Relaxed structures from a DFT study of interstitial F in amorphous InGaZnO4 of low density (5.24 g/cm³)

They can include metastable forms and reference structures, such as a clean host or a free molecule. Learned potentials proposed many of the starting structures, and made any amorphous part.

A periodic cell (1 F, 24 Ga, 24 In, 96 O and 24 Zn atoms, charge -1), relaxed in r2SCAN:
169
Lattice="13.4327 0 0 0 13.4327 0 0 0 13.4327" pbc="T T T"
O 3.862 6.247 0.193
O 1.666 2.792 0.406
Zn 7.15 12.602 0.441
Ga 3.396 2.087 0.607
Zn 7.343 3.825 0.603
O 13.324 5.221 0.836
In 5.736 7.033 0.752
In 9.609 6.324 0.91
O 9.89 8.362 0.914
O 12.829 9.618 0.929
In 1.544 9.923 0.851
Ga 8.461 9.457 1.283
In 4.238 12.67 1.435
In 13.053 7.265 1.534
O 3.308 10.713 1.497
Ga 1.012 4.018 1.655
O 7.205 8.163 1.715
O 8.367 5.079 1.8
Zn 2.971 6.578 1.861
O 4.103 1.388 2.127
O 6.323 13.19 2.069
O 7.029 2.734 2.191
O 1.542 7.89 2.153
O 11.231 6.139 2.441
O 2.383 4.822 2.541
O 8.426 10.68 2.634
O 13.192 3.165 2.727
Zn 11.647 4.268 2.719
O 4.703 7.4 2.737
Ga 12.518 10.165 2.687
Ga 5.75 1.675 2.878
O 5.632 10.394 2.879
O 0.856 10.65 3.022
Ga 6.109 8.65 3.108
O 12.381 8.375 3.32
Ga 3.834 10.542 3.267
O 10.16 3.341 3.361
In 8.099 3.958 3.528
O 11.292 11.167 3.541
O 3.485 12.379 3.521
In 6.911 11.928 3.634
Zn 1.4 8.85 3.83
Ga 10.937 7.34 3.893
O 0.107 0.231 3.988
F 4.922 3.167 3.958
O 9.272 8.076 3.951
Zn 1.488 12.273 4.024
Zn 3.14 3.936 4.068
Ga 0.133 2.078 4.199
In 9.581 10.186 4.326
O 6.078 0.79 4.486
O 3.339 9.275 4.47
Zn 11.946 12.716 4.571
O 1.785 2.683 4.729
O 7.018 5.27 4.681
Ga 10.307 2.237 4.796
O 6.337 8.226 4.859
O 10.355 0.388 5.002
Zn 7.867 6.989 4.955
In 4.409 7.429 5.033
Zn 4.351 13.099 5.129
O 8.468 2.572 5.169
O 8.366 11.682 5.193
O 12.099 2.569 5.341
O 3.93 5.393 5.351
O 5.639 11.68 5.398
O 11.314 6.871 5.626
O 1.009 8.729 5.65
Ga 7 1.691 5.809
O 2.096 11.684 5.817
Zn 5.945 4.785 6.176
O 10.302 9.643 6.217
In 13.196 7.312 6.256
O 12.338 11.86 6.339
Zn 2.05 1.805 6.416
Ga 7.049 11.893 6.504
Ga 9.518 0.183 6.619
O 3.715 0.654 6.613
In 2.675 9.791 6.587
O 8.48 6.775 6.736
O 7.664 0.284 6.849
O 5.96 2.852 6.789
O 0.596 5.524 6.767
In 2.602 5.158 6.931
Zn 10.021 7.841 6.886
O 3.662 7.944 6.951
O 0.508 0.92 7.081
Ga 11.037 10.955 7.211
In 0.707 12.252 7.226
O 10.117 1.82 7.425
In 12.344 2.18 7.4
O 3.024 3.215 7.4
Ga 4.475 2.126 7.579
O 10.007 12.354 7.876
O 5.895 5.598 7.981
O 1.09 10.147 8.137
O 7.122 11.161 8.116
O 3.882 10.975 8.224
O 12.835 7.623 8.336
Zn 3.556 12.939 8.293
In 7.46 7.036 8.477
O 12.964 3.738 8.634
O 2.45 5.984 8.798
O 11.495 10.093 8.786
O 9.426 8.052 8.886
Ga 9.186 2.15 8.993
In 0.117 5.733 8.961
In 4.167 7.319 8.965
Ga 13.146 9.287 9.008
Zn 5.62 10.24 9.004
O 1.686 12.651 9.045
O 4.327 1.127 9.107
O 5.984 8.335 9.052
Zn 6.629 4.269 9.247
Zn 8.265 12.159 9.203
O 12.118 1.413 9.42
O 7.503 2.575 9.494
Zn 10.889 13.254 9.67
Ga 10.069 9.496 9.85
In 2.414 10.656 9.813
Zn 0.28 0.33 9.855
O 9.041 0.425 9.882
O 8.227 5.635 10.036
Ga 11.935 3.279 10.117
O 10.111 3.182 10.204
O 11.743 5.432 10.213
O 3.335 8.872 10.279
O 12.393 12.35 10.316
O 5.158 3.983 10.419
O 9.203 10.984 10.437
In 10.06 6.606 10.459
Zn 2.52 5.16 10.576
O 6.048 11.107 10.718
O 0.268 9.599 10.752
In 4.314 2.188 10.892
O 2.428 3.293 11.006
O 0.797 6.08 11.025
O 3.991 6.441 10.99
O 10.628 8.464 11.235
O 3.258 12.079 11.189
In 7.7 1.284 11.38
Zn 8.878 4.241 11.397
O 5.706 0.682 11.484
Ga 5.058 12.405 11.53
O 1.027 0.841 11.583
Zn 0.678 7.908 11.728
O 12.851 3.36 11.763
In 12.703 11.155 11.902
Ga 1.079 2.621 12.037
Ga 3.665 8.022 11.978
In 4.867 4.923 12.248
Ga 9.216 11.429 12.23
In 12.488 5.415 12.261
Ga 2.023 12.915 12.297
Zn 6.181 10.09 12.388
O 8.06 2.945 12.493
O 10.181 5.549 12.474
O 8.44 13.07 12.587
O 2.115 8.535 12.827
O 5.262 8.515 12.758
O 10.88 10.94 12.819
O 4.534 2.949 12.946
O 12.55 7.424 12.937
O 0.968 11.592 12.976
Zn 11.218 8.944 13.053
O 6.622 5.461 13.178
O 7.971 10.416 13.21
O 5.435 11.855 13.275
O 3.153 0.33 13.421

A periodic cell (1 F, 24 Ga, 24 In, 96 O and 24 Zn atoms, charge -1), relaxed in HSE06:
169
Lattice="13.4327 0 0 0 13.4327 0 0 0 13.4327" pbc="T T T"
O 3.153 0.307 0.021
O 3.801 6.334 0.117
O 1.65 2.757 0.37
Zn 7.148 12.576 0.461
Ga 3.379 2.07 0.6
Zn 7.313 3.815 0.591
In 5.7 7.058 0.726
O 13.242 5.17 0.837
In 9.641 6.309 0.926
O 9.866 8.333 0.906
O 12.829 9.651 0.893
In 1.541 9.937 0.857
Ga 8.435 9.422 1.27
In 4.258 12.666 1.447
In 13.052 7.228 1.537
O 3.301 10.723 1.506
Ga 0.973 3.972 1.601
O 7.19 8.132 1.718
O 8.417 5.028 1.758
Zn 2.95 6.571 1.841
O 4.099 1.386 2.118
O 6.316 13.126 2.088
O 6.998 2.739 2.197
O 1.505 7.865 2.16
O 2.367 4.787 2.405
O 11.228 6.117 2.47
Ga 12.514 10.162 2.649
O 8.442 10.647 2.61
O 13.189 3.117 2.699
Zn 11.647 4.228 2.65
O 4.674 7.379 2.672
Ga 5.674 1.783 2.928
O 5.62 10.334 2.902
O 0.847 10.636 3.006
Ga 6.065 8.585 3.097
O 10.188 3.237 3.276
O 12.362 8.373 3.272
Ga 3.829 10.538 3.267
In 8.171 3.903 3.469
O 11.3 11.152 3.525
O 3.49 12.372 3.525
In 6.919 11.853 3.599
Zn 1.372 8.843 3.83
F 4.84 3.264 3.914
Ga 10.951 7.335 3.901
O 0.104 0.215 3.97
Zn 3.03 4.02 4.032
O 9.291 8.077 3.957
Zn 1.495 12.266 3.999
Ga 0.125 2.057 4.186
In 9.603 10.176 4.302
O 6.037 0.862 4.482
O 3.308 9.278 4.461
Zn 11.955 12.689 4.568
O 1.751 2.699 4.713
O 7.209 5.208 4.706
Ga 10.336 2.195 4.75
O 6.273 8.129 4.837
O 10.377 0.364 5.029
Zn 7.884 7.012 4.952
O 8.518 2.549 5.15
In 4.327 7.45 5.06
O 8.361 11.63 5.141
Zn 4.389 13.13 5.105
O 3.504 5.586 5.188
O 12.093 2.561 5.333
O 5.672 11.712 5.373
O 11.32 6.902 5.639
O 0.993 8.71 5.657
Ga 7.052 1.656 5.781
O 2.066 11.679 5.811
O 10.3 9.66 6.21
In 13.188 7.317 6.301
Zn 2.082 1.831 6.39
Zn 6.512 4.726 6.364
O 12.349 11.855 6.353
Ga 7.09 11.877 6.471
O 3.739 0.684 6.593
In 2.629 9.811 6.584
Ga 9.566 0.209 6.658
O 7.712 0.255 6.811
O 6.06 2.814 6.795
O 0.521 5.522 6.836
O 8.435 6.834 6.763
In 2.535 5.166 6.923
Zn 10.002 7.862 6.89
O 0.513 0.953 7.024
O 3.676 8.042 6.988
Ga 11.045 10.951 7.214
In 0.711 12.297 7.208
O 3.076 3.255 7.334
In 12.359 2.197 7.391
O 10.134 1.83 7.469
Ga 4.521 2.167 7.536
O 10.032 12.355 7.887
O 6.107 5.514 8.028
O 7.149 11.159 8.086
O 1.094 10.168 8.172
O 3.893 11.018 8.224
Zn 3.57 12.993 8.281
O 12.842 7.654 8.363
In 7.465 7.069 8.54
O 12.944 3.736 8.646
O 2.455 6.027 8.764
O 11.486 10.095 8.792
O 9.422 8.051 8.915
Ga 9.213 2.123 9.046
In 0.06 5.746 8.979
In 4.072 7.44 9.007
O 5.946 8.336 9.049
Ga 13.147 9.315 9.04
Zn 5.64 10.264 8.974
O 1.69 12.682 9.009
O 4.342 1.192 9.076
Zn 8.285 12.141 9.2
O 12.142 1.391 9.4
Zn 6.742 4.293 9.423
O 7.539 2.544 9.555
Zn 10.909 13.237 9.689
In 2.45 10.707 9.788
Zn 0.287 0.306 9.884
O 9.058 0.401 9.911
Ga 10.078 9.493 9.868
Ga 11.959 3.227 10.124
O 8.253 5.649 10.118
O 10.148 3.151 10.246
O 11.723 5.444 10.223
O 3.267 8.907 10.336
O 12.401 12.351 10.382
O 5.186 4.008 10.466
Zn 2.504 5.182 10.527
In 10.062 6.615 10.49
O 9.194 10.966 10.451
O 6.032 11.13 10.699
O 0.191 9.595 10.796
In 4.334 2.216 10.868
O 2.44 3.313 10.974
O 0.777 6.088 11.012
O 3.965 6.461 10.966
O 3.252 12.115 11.177
O 10.607 8.458 11.257
In 7.703 1.268 11.404
O 5.701 0.698 11.465
Zn 8.985 4.206 11.48
Ga 5.054 12.424 11.526
O 1.063 0.845 11.576
O 12.874 3.359 11.749
Zn 0.651 7.92 11.743
Ga 1.104 2.624 12.003
Ga 3.628 7.988 12.037
In 12.699 11.157 11.96
Ga 9.204 11.416 12.241
In 4.8 4.936 12.261
In 12.486 5.407 12.25
Ga 2.029 12.917 12.316
Zn 6.167 10.1 12.359
O 8.079 2.918 12.516
O 10.212 5.535 12.502
O 8.429 13.054 12.6
O 5.25 8.525 12.738
O 10.865 10.934 12.825
O 4.482 2.957 12.933
O 2.079 8.544 12.853
O 12.538 7.399 12.966
O 0.971 11.608 12.995
Zn 11.208 8.935 13.07
O 6.529 5.438 13.23
O 7.959 10.39 13.201
O 5.426 11.864 13.26

A periodic cell (24 Ga, 24 In, 96 O and 24 Zn atoms), relaxed in r2SCAN:
168
Lattice="13.4327 0 0 0 13.4327 0 0 0 13.4327" pbc="T T T"
O 3.111 0.323 0.055
O 3.854 6.249 0.18
O 1.682 2.774 0.373
Zn 7.175 12.492 0.429
Ga 3.418 2.087 0.619
Zn 7.331 3.861 0.578
In 5.739 7.021 0.732
O 13.194 5.151 0.865
In 9.625 6.321 0.912
O 9.893 8.354 0.898
O 12.809 9.592 0.948
In 1.519 9.914 0.866
Ga 8.462 9.427 1.269
In 4.203 12.639 1.441
O 3.291 10.688 1.517
Ga 0.96 3.965 1.587
In 13.028 7.243 1.551
O 7.204 8.143 1.708
O 8.328 5.125 1.795
Zn 2.952 6.601 1.828
O 4.193 1.426 2.134
O 6.411 13.141 2.105
O 6.953 2.848 2.208
O 1.512 7.869 2.172
O 2.313 4.831 2.44
O 11.208 6.123 2.458
Zn 11.666 4.239 2.619
O 8.463 10.626 2.636
Ga 5.933 1.482 2.7
O 13.198 3.107 2.713
O 4.686 7.375 2.711
Ga 12.509 10.139 2.704
O 5.61 10.354 2.868
O 0.849 10.625 3.03
Ga 6.082 8.606 3.086
O 10.179 3.288 3.263
O 12.368 8.35 3.348
Ga 3.816 10.541 3.288
In 8.16 3.984 3.504
O 3.485 12.391 3.509
O 11.286 11.14 3.554
In 6.957 11.779 3.62
Zn 1.381 8.828 3.848
Ga 10.936 7.298 3.921
O 0.087 0.188 3.977
O 9.271 8.041 3.966
Zn 1.476 12.246 4.034
Ga 0.097 2.021 4.19
Zn 2.651 4.176 4.16
In 9.611 10.134 4.35
O 5.921 1.087 4.487
O 3.329 9.271 4.485
Zn 11.929 12.687 4.578
Ga 10.325 2.221 4.731
O 1.739 2.642 4.737
O 7.042 5.245 4.697
O 6.303 8.199 4.844
O 10.344 0.379 4.988
Zn 7.859 7.012 4.958
In 4.368 7.412 5.009
Zn 4.367 13.24 5.05
O 8.512 2.613 5.144
O 3.636 5.468 5.188
O 8.371 11.608 5.202
O 12.084 2.559 5.324
O 5.665 11.82 5.332
O 11.301 6.825 5.655
O 0.995 8.717 5.669
Ga 7.033 1.749 5.787
O 2.085 11.669 5.816
O 10.319 9.595 6.243
In 13.184 7.295 6.276
Zn 6.404 4.833 6.4
O 12.322 11.857 6.354
Zn 2.055 1.852 6.474
Ga 7.052 11.939 6.486
Ga 9.547 0.201 6.627
O 3.732 0.709 6.594
In 2.658 9.775 6.599
O 7.686 0.313 6.773
O 6.034 2.898 6.816
O 0.615 5.524 6.792
O 8.419 6.747 6.761
Zn 10.003 7.785 6.898
O 0.502 0.931 7.044
In 2.649 5.25 6.988
O 3.656 7.903 6.96
Ga 11.03 10.934 7.223
In 0.702 12.26 7.218
O 10.12 1.822 7.448
In 12.338 2.187 7.39
O 3.072 3.279 7.363
Ga 4.517 2.181 7.565
O 9.994 12.343 7.869
O 5.968 5.599 8.076
O 7.078 11.232 8.108
O 1.09 10.153 8.154
O 3.881 10.983 8.208
Zn 3.576 12.964 8.239
O 12.825 7.62 8.353
In 7.467 7.084 8.549
O 12.967 3.732 8.633
O 2.44 6.041 8.843
O 11.493 10.093 8.805
O 9.433 8.034 8.894
Ga 9.197 2.133 9.024
In 0.111 5.729 8.972
In 4.148 7.387 9.011
Ga 13.148 9.284 9.021
Zn 5.612 10.284 9.004
O 1.712 12.677 9.016
O 4.35 1.152 9.075
O 5.976 8.38 9.073
Zn 8.279 12.154 9.199
O 12.133 1.403 9.411
Zn 6.712 4.299 9.396
O 7.515 2.552 9.537
Zn 10.907 13.25 9.669
Zn 0.3 0.329 9.843
In 2.42 10.696 9.807
O 9.06 0.405 9.898
Ga 10.078 9.481 9.861
Ga 11.95 3.257 10.117
O 8.235 5.63 10.081
O 10.128 3.166 10.228
O 11.742 5.417 10.216
O 3.326 8.915 10.317
O 12.418 12.34 10.291
O 5.15 3.995 10.421
O 9.168 10.947 10.436
In 10.07 6.591 10.475
Zn 2.519 5.175 10.594
O 6.041 11.121 10.735
O 0.255 9.585 10.769
In 4.321 2.189 10.869
O 2.438 3.298 10.982
O 0.79 6.068 11.046
O 3.99 6.467 10.999
O 10.622 8.447 11.249
O 3.25 12.094 11.214
In 7.702 1.268 11.399
O 5.697 0.685 11.494
Zn 8.942 4.21 11.455
Ga 5.048 12.414 11.548
O 1.043 0.831 11.57
Zn 0.668 7.9 11.739
O 12.864 3.344 11.758
In 12.706 11.159 11.89
Ga 1.095 2.61 12.007
Ga 3.649 8.032 12.007
In 4.839 4.918 12.248
Ga 9.225 11.424 12.216
In 12.48 5.395 12.259
Ga 2.01 12.913 12.326
Zn 6.176 10.078 12.366
O 8.075 2.922 12.526
O 10.19 5.525 12.49
O 8.449 13.06 12.591
O 5.25 8.528 12.778
O 10.884 10.93 12.801
O 4.537 2.938 12.935
O 2.096 8.512 12.861
O 12.548 7.399 12.954
O 0.954 11.586 12.995
O 6.614 5.468 13.135
Zn 11.239 8.941 13.055
O 7.955 10.445 13.233
O 5.418 11.866 13.304
